Relaxed surfaces of Ti2VTc (Fm-3m)

Miller indices refer to the conventional cell with roughly a = 6.2 Å. A slab's termination, or an adsorbate's site, needn't be the most stable one. Unless it was free, the lattice is the bulk crystal's, which may come from another functional.

A (110) slab (10 Tc, 20 Ti and 10 V atoms), relaxed in r2SCAN:
40
Lattice="7.6416 0 0 2.5472 7.2747 0 0 0 23.5238" pbc="T T F"
V 2.547 1.819 7.311
V 7.642 5.456 7.311
Ti 5.137 0.897 7.428
Ti 7.599 2.741 7.428
Ti 2.59 4.534 7.428
Ti 5.052 6.378 7.428
Tc 0 0 7.555
Tc 5.094 3.637 7.555
Tc 3.821 0 9.501
Tc 1.274 3.637 9.501
Ti 1.265 0.908 9.563
V 6.368 1.819 9.569
Ti 3.83 2.73 9.563
Ti 6.359 4.545 9.563
V 3.821 5.456 9.569
Ti 8.924 6.367 9.563
Tc 0 0 11.762
Ti 5.091 0.896 11.762
V 2.547 1.819 11.762
Ti 7.645 2.742 11.762
Tc 5.094 3.637 11.762
Ti 2.544 4.533 11.762
V 7.642 5.456 11.762
Ti 5.098 6.379 11.762
Tc 3.821 0 14.023
Ti 1.265 0.908 13.961
V 6.368 1.819 13.954
Ti 3.83 2.73 13.961
Tc 1.274 3.637 14.023
Ti 6.359 4.545 13.961
V 3.821 5.456 13.954
Ti 8.924 6.367 13.961
Tc 0 0 15.969
Tc 5.094 3.637 15.969
Ti 5.137 0.897 16.096
Ti 7.599 2.741 16.096
Ti 2.59 4.534 16.096
Ti 5.052 6.378 16.096
V 2.547 1.819 16.213
V 7.642 5.456 16.213

A (311) slab (12 Tc, 24 Ti and 12 V atoms, net moment 1.5 μB), relaxed in r2SCAN:
48
Lattice="4.4119 0 0 0 14.7707 0 0 0 25.9907" pbc="T T F"
V 0 14.729 7.26
Ti 2.206 1.95 7.958
Ti 0 9.452 8.024
Tc 2.206 14.231 8.421
Tc 0 6.872 8.563
Ti 0 4.096 8.828
Ti 2.206 11.508 8.792
V 0 1.373 9.214
V 2.206 8.713 9.173
Ti 2.206 6.104 9.742
Ti 0 13.452 9.715
Tc 2.206 3.388 10.107
Tc 0 10.742 10.13
Ti 2.206 0.689 10.68
Ti 0 8.044 10.677
V 0 5.389 11.094
V 2.206 12.757 11.093
Ti 0 2.715 11.571
Ti 2.206 10.075 11.577
Tc 0 0.004 12.065
Tc 2.206 7.388 12.089
Ti 2.206 4.699 12.526
Ti 0 12.074 12.513
V 2.206 2.011 12.995
V 0 9.396 12.995
Ti 0 6.719 13.477
Ti 2.206 14.094 13.465
Tc 0 4.019 13.925
Tc 2.206 11.405 13.901
Ti 0 1.307 14.42
Ti 2.206 8.718 14.413
V 2.206 6.036 14.897
V 0 13.404 14.897
Ti 2.206 3.333 15.311
Ti 0 10.749 15.314
Tc 2.206 0.634 15.883
Tc 0 8.051 15.861
Ti 2.206 12.689 16.249
Ti 0 5.34 16.276
V 0 2.649 16.776
V 2.206 10.08 16.818
Ti 2.206 7.285 17.199
Ti 0 14.696 17.163
Tc 0 11.921 17.428
Tc 2.206 4.562 17.569
Ti 2.206 2.072 18.032
Ti 0 9.341 17.967
V 0 4.064 18.731

A (100) slab (8 Tc, 16 Ti and 8 V atoms), relaxed in r2SCAN with the first 16 atoms held:
32
Lattice="4.4119 0 0 0 8.8811 0 0 0 25.6586" pbc="T T F"
Ti 2.206 0.008 10.489
Ti 0 2.241 10.48
Ti 2.206 4.448 10.489
Ti 0 6.682 10.48
Tc 0 0 12.049
V 2.206 2.22 12.049
Tc 0 4.441 12.049
V 2.206 6.661 12.049
Ti 0 2.199 13.619
Ti 2.206 4.433 13.609
Ti 0 6.64 13.619
Ti 2.206 8.873 13.609
Tc 2.206 2.192 15.179
V 0 4.412 15.179
Tc 2.206 6.632 15.179
V 0 8.853 15.179
Ti 2.206 0.022 7.496
Ti 0 2.24 7.51
Ti 2.206 4.462 7.496
Ti 0 6.68 7.51
V 0 0.028 8.889
Tc 2.206 2.241 8.858
V 0 4.468 8.889
Tc 2.206 6.681 8.858
Ti 0 2.174 16.731
Ti 2.206 4.423 16.701
Ti 0 6.615 16.731
Ti 2.206 8.864 16.701
Tc 0 4.201 18.113
Tc 0 8.642 18.113
V 2.206 2.505 18.365
V 2.206 6.946 18.365

A (331) slab (16 Tc, 32 Ti and 16 V atoms, net moment 1 μB), relaxed in r2SCAN:
64
Lattice="8.8238 0 0 2.2059 9.6682 0 0 0 26.1997" pbc="T T F"
V 8.828 3.212 7.502
Ti 2.281 1.614 7.872
Ti 6.551 1.616 7.878
Tc 4.412 0.034 8.336
Tc 8.826 0.137 8.261
Ti 8.853 8.236 8.509
Ti 4.38 8.26 8.519
V 2.2 6.593 8.705
V 6.624 6.587 8.699
Ti 4.409 4.993 9.108
Ti 8.827 5.138 9.298
Tc 2.195 3.57 9.542
Tc 6.631 3.572 9.541
Ti 4.41 2.07 9.917
Ti 8.828 2.083 9.872
V 2.198 0.553 10.233
V 6.627 0.564 10.234
Ti 2.211 8.691 10.569
Ti 6.613 8.684 10.579
Tc 4.406 7.139 10.854
Tc 8.83 7.181 10.91
Ti 2.226 5.637 11.27
Ti 6.597 5.636 11.258
V 4.412 4.119 11.626
V 8.823 4.113 11.688
Ti 6.618 2.575 12.048
Ti 2.206 2.573 12.053
Tc 4.404 1.06 12.409
Tc 8.832 1.058 12.414
Ti 4.408 9.211 12.773
Ti 8.828 9.197 12.759
V 2.22 7.684 13.1
V 6.604 7.679 13.1
Ti 4.416 6.151 13.427
Ti 8.819 6.165 13.441
Tc 2.213 4.634 13.791
Tc 6.609 4.637 13.786
Ti 4.412 3.121 14.147
Ti 8.824 3.119 14.152
V 6.619 1.581 14.512
V 2.206 1.575 14.574
Ti 0.021 0.058 14.942
Ti 4.392 0.057 14.93
Tc 4.418 8.223 15.346
Tc 8.817 8.181 15.29
Ti 2.211 6.678 15.621
Ti 6.613 6.672 15.631
V 4.42 5.141 15.967
V 8.814 5.13 15.966
Ti 2.208 3.624 16.282
Ti 6.613 3.612 16.328
Tc 4.423 2.124 16.658
Tc 8.811 2.122 16.659
Ti 6.614 0.556 16.902
Ti 2.209 0.701 17.092
V 2.2 8.775 17.501
V 6.624 8.769 17.495
Ti 4.444 7.103 17.681
Ti 8.794 7.127 17.691
Tc 6.616 5.557 17.939
Tc 2.206 5.661 17.864
Ti 4.337 4.08 18.328
Ti 8.89 4.078 18.322
V 6.614 2.482 18.698

A (210) slab (16 Tc, 32 Ti and 16 V atoms), relaxed in r2SCAN with the first 24 atoms held:
64
Lattice="7.7078 0 0 2.5253 11.3963 0 0 0 25.1725" pbc="T T F"
Tc 3.854 1.708 10.842
V 2.558 4.557 10.842
Tc 8.97 7.406 10.842
V 7.675 10.255 10.842
Ti 1.272 2.28 11.542
Ti 7.699 5.126 11.538
Ti 6.388 7.978 11.542
Ti 5.108 10.824 11.538
Tc 0 0 12.238
V 6.412 2.849 12.238
Tc 5.117 5.698 12.238
V 3.821 8.547 12.238
Ti 5.125 0.572 12.938
Ti 3.845 3.418 12.934
Ti 2.534 6.27 12.938
Ti 8.962 9.116 12.934
V 2.558 1.141 13.634
Tc 1.263 3.99 13.634
V 7.675 6.839 13.634
Tc 6.379 9.688 13.634
Ti 7.699 1.71 14.33
Ti 6.388 4.562 14.334
Ti 5.108 7.408 14.33
Ti 3.797 10.261 14.334
Ti 7.638 1.682 7.538
Ti 6.404 4.539 7.54
Ti 5.047 7.38 7.538
Ti 3.813 10.237 7.54
V 5.164 2.263 8.01
V 2.573 7.962 8.01
Tc 3.998 5.185 8.201
Tc 9.115 10.883 8.201
Ti 3.895 0.007 8.81
Ti 2.619 2.891 8.792
Ti 1.304 5.705 8.81
Ti 7.735 8.59 8.792
V 1.325 0.605 9.441
Tc 7.716 3.42 9.405
V 6.442 6.304 9.441
Tc 5.124 9.118 9.405
Ti 6.442 1.132 10.172
Ti 5.138 4.003 10.168
Ti 3.851 6.83 10.172
Ti 2.547 9.701 10.168
V 3.838 5.147 14.989
V 8.955 10.845 14.989
Tc 5.119 2.284 15.077
Tc 2.528 7.982 15.077
Ti 2.546 2.886 15.681
Ti 1.272 5.68 15.681
Ti 7.663 8.584 15.681
Ti 6.389 11.379 15.681
Tc 1.204 0.554 16.306
Tc 6.32 6.252 16.306
V 7.71 3.43 16.6
V 5.119 9.128 16.6
Ti 5.025 4.015 17.044
Ti 2.434 9.713 17.044
Ti 6.318 1.061 17.068
Ti 3.727 6.759 17.068
Tc 2.632 4.608 17.502
Tc 7.748 10.306 17.502
V 3.356 1.477 17.714
V 8.472 7.175 17.714
